Relaxed structures from a DFT study of Ga on Si's site next to interstitial Fe in Si (Fd-3m)

They can include metastable forms, forms that only their symmetry keeps from distorting, and reference structures, such as a clean host or a free molecule. Many lattices were held, and may come from another functional. Learned potentials proposed many of the starting structures, and made any amorphous part.

A supercell with the defect (1 Fe, 1 Ga and 215 Si atoms, net moment 3 μB), relaxed in HSE06:
217
Lattice="16.3327 0 0 0 0 16.3327 0 -16.3327 0" pbc="T T T"
Si 0.681 -15.651 0.678
Si 11.569 -15.651 0.679
Si 6.134 -15.65 0.689
Si 3.405 -12.928 0.684
Si 8.848 -12.929 0.68
Si 14.291 -12.931 0.677
Si 0.683 -10.199 0.69
Si 6.125 -10.207 0.682
Si 11.569 -10.209 0.679
Si 3.404 -7.484 0.681
Si 8.847 -7.486 0.68
Si 14.291 -7.489 0.681
Si 0.682 -4.764 0.68
Si 6.124 -4.763 0.68
Si 11.569 -4.763 0.679
Si 3.402 -2.042 0.678
Si 8.843 -2.041 0.68
Si 14.292 -2.041 0.678
Si 4.766 -14.29 2.044
Si 10.209 -14.29 2.04
Si 15.653 -14.289 2.039
Si 2.043 -11.567 2.044
Si 7.486 -11.569 2.042
Si 12.931 -11.569 2.038
Si 4.764 -8.846 2.042
Si 10.208 -8.848 2.04
Si 15.652 -8.843 2.044
Si 2.043 -6.124 2.041
Si 7.484 -6.125 2.04
Si 12.929 -6.127 2.038
Si 4.764 -3.402 2.038
Si 10.205 -3.404 2.038
Si 15.652 -3.402 2.039
Si 2.043 -0.679 2.039
Si 7.489 -0.681 2.044
Si 12.93 -0.68 2.038
Si 3.403 -15.652 3.402
Si 14.291 -15.651 3.398
Si 8.844 -15.649 3.399
Si 0.681 -12.929 3.402
Si 6.125 -12.928 3.404
Si 11.568 -12.926 3.398
Si 3.404 -10.208 3.404
Si 8.846 -10.208 3.402
Si 14.291 -10.207 3.398
Si 0.683 -7.488 3.4
Si 6.125 -7.486 3.403
Si 11.569 -7.488 3.4
Si 3.407 -4.765 3.399
Si 8.845 -4.764 3.4
Si 14.291 -4.765 3.397
Si 0.681 -2.041 3.398
Si 6.125 -2.041 3.399
Si 11.567 -2.042 3.397
Si 2.042 -14.291 4.763
Si 7.485 -14.29 4.764
Si 12.937 -14.281 4.755
Si 4.763 -11.569 4.766
Si 10.208 -11.568 4.763
Si 15.653 -11.563 4.758
Si 2.043 -8.847 4.765
Si 7.484 -8.848 4.763
Si 12.929 -8.85 4.761
Si 4.764 -6.125 4.764
Si 10.203 -6.129 4.759
Si 15.648 -6.134 4.754
Si 2.052 -3.395 4.755
Si 7.483 -3.404 4.761
Si 12.92 -3.412 4.756
Si 4.769 -0.68 4.759
Si 10.198 -0.685 4.753
Si 15.663 -0.67 4.758
Si 6.124 -15.65 6.125
Si 0.683 -15.65 6.128
Si 11.538 -15.625 6.093
Si 3.402 -12.931 6.126
Si 8.843 -12.926 6.123
Si 14.297 -12.922 6.12
Si 0.682 -10.209 6.125
Si 6.124 -10.209 6.125
Si 11.569 -10.209 6.125
Si 3.406 -7.489 6.124
Si 8.845 -7.488 6.124
Si 14.29 -7.49 6.123
Si 0.708 -4.793 6.095
Si 6.124 -4.764 6.125
Si 11.563 -4.77 6.119
Si 3.41 -2.036 6.12
Si 8.842 -2.042 6.122
Si 14.29 -2.041 6.088
Si 15.675 -3.446 7.441
Si 12.887 -0.655 7.44
Si 4.758 -14.296 7.489
Si 10.2 -14.281 7.492
Si 15.64 -14.295 7.477
Si 2.038 -11.574 7.489
Si 7.483 -11.569 7.486
Si 12.93 -11.569 7.485
Si 4.764 -8.85 7.486
Si 10.205 -8.85 7.484
Si 15.651 -8.85 7.486
Si 2.051 -6.132 7.493
Si 7.483 -6.127 7.484
Si 12.92 -6.132 7.476
Si 4.763 -3.403 7.485
Si 10.201 -3.412 7.476
Si 2.036 -0.693 7.478
Si 7.483 -0.681 7.485
Si 3.393 -15.658 8.848
Si 8.843 -15.652 8.847
Si 14.283 -15.644 8.838
Si 0.675 -12.939 8.848
Si 6.122 -12.931 8.847
Si 3.402 -10.21 8.847
Si 8.843 -10.207 8.847
Si 14.292 -10.211 8.848
Si 0.681 -7.49 8.847
Si 6.125 -7.489 8.847
Si 11.567 -7.492 8.846
Si 8.842 -4.766 8.846
Si 14.291 -4.8 8.847
Si 0.686 -2.049 8.839
Si 6.122 -2.041 8.848
Si 11.535 -2.041 8.846
Si 11.565 -12.922 8.853
Si 3.411 -4.768 8.853
Fe 14.324 -2.008 8.887
Si 2.073 -14.26 10.215
Si 7.483 -14.29 10.209
Si 12.922 -14.296 10.195
Si 4.778 -11.554 10.209
Si 10.203 -11.564 10.209
Si 15.653 -11.572 10.208
Si 2.043 -8.85 10.209
Si 7.487 -8.845 10.207
Si 12.93 -8.849 10.208
Si 4.769 -6.129 10.209
Si 10.196 -6.137 10.203
Si 15.662 -6.13 10.219
Si 2.037 -3.41 10.195
Si 7.484 -3.403 10.208
Si 12.885 -3.449 10.232
Si 4.76 -0.68 10.208
Si 10.203 -0.671 10.218
Ga 15.762 -0.57 10.318
Si 6.123 -15.652 11.57
Si 11.572 -15.65 11.571
Si 3.426 -12.907 11.57
Si 8.846 -12.93 11.569
Si 14.293 -12.939 11.564
Si 0.681 -10.21 11.57
Si 6.133 -10.2 11.571
Si 11.569 -10.209 11.571
Si 3.404 -7.487 11.57
Si 8.843 -7.491 11.572
Si 14.291 -7.491 11.57
Si 0.683 -4.761 11.572
Si 6.124 -4.764 11.571
Si 11.537 -4.797 11.595
Si 14.283 -2.051 11.576
Si 3.394 -2.04 11.564
Si 8.843 -2.042 11.57
Si 0.775 -15.558 11.664
Si 4.768 -14.288 12.933
Si 10.208 -14.291 12.931
Si 2.045 -11.565 12.933
Si 7.488 -11.568 12.931
Si 12.933 -11.575 12.925
Si 4.766 -8.845 12.931
Si 10.209 -8.848 12.931
Si 15.654 -8.85 12.931
Si 2.042 -6.126 12.931
Si 7.485 -6.124 12.931
Si 12.937 -6.133 12.94
Si 4.758 -3.4 12.925
Si 10.201 -3.396 12.939
Si 15.641 -3.411 12.925
Si 7.484 -0.679 12.931
Si 12.923 -0.693 12.924
Si 15.661 -14.259 12.962
Si 2.074 -0.672 12.962
Si 3.427 -15.65 14.316
Si 8.846 -15.652 14.292
Si 14.293 -15.657 14.282
Si 0.682 -12.906 14.315
Si 6.128 -12.929 14.293
Si 11.57 -12.931 14.29
Si 3.404 -10.205 14.293
Si 8.849 -10.208 14.292
Si 14.291 -10.211 14.29
Si 0.681 -7.487 14.292
Si 6.125 -7.484 14.293
Si 11.568 -7.489 14.295
Si 3.402 -4.762 14.29
Si 8.844 -4.765 14.295
Si 14.297 -4.768 14.299
Si 0.676 -2.04 14.282
Si 6.123 -2.042 14.29
Si 11.565 -2.036 14.298
Si 12.933 -14.296 15.646
Si 2.037 -3.4 15.647
Si 15.653 -0.68 15.648
Si 2.045 -14.287 15.656
Si 7.488 -14.29 15.654
Si 4.765 -11.568 15.653
Si 10.21 -11.57 15.652
Si 15.653 -11.553 15.668
Si 12.931 -8.85 15.651
Si 2.043 -8.845 15.654
Si 7.486 -8.847 15.652
Si 4.763 -6.123 15.652
Si 10.208 -6.125 15.652
Si 15.653 -6.129 15.657
Si 7.483 -3.402 15.651
Si 12.931 -3.402 15.651
Si 4.78 -0.68 15.668
Si 10.204 -0.68 15.657
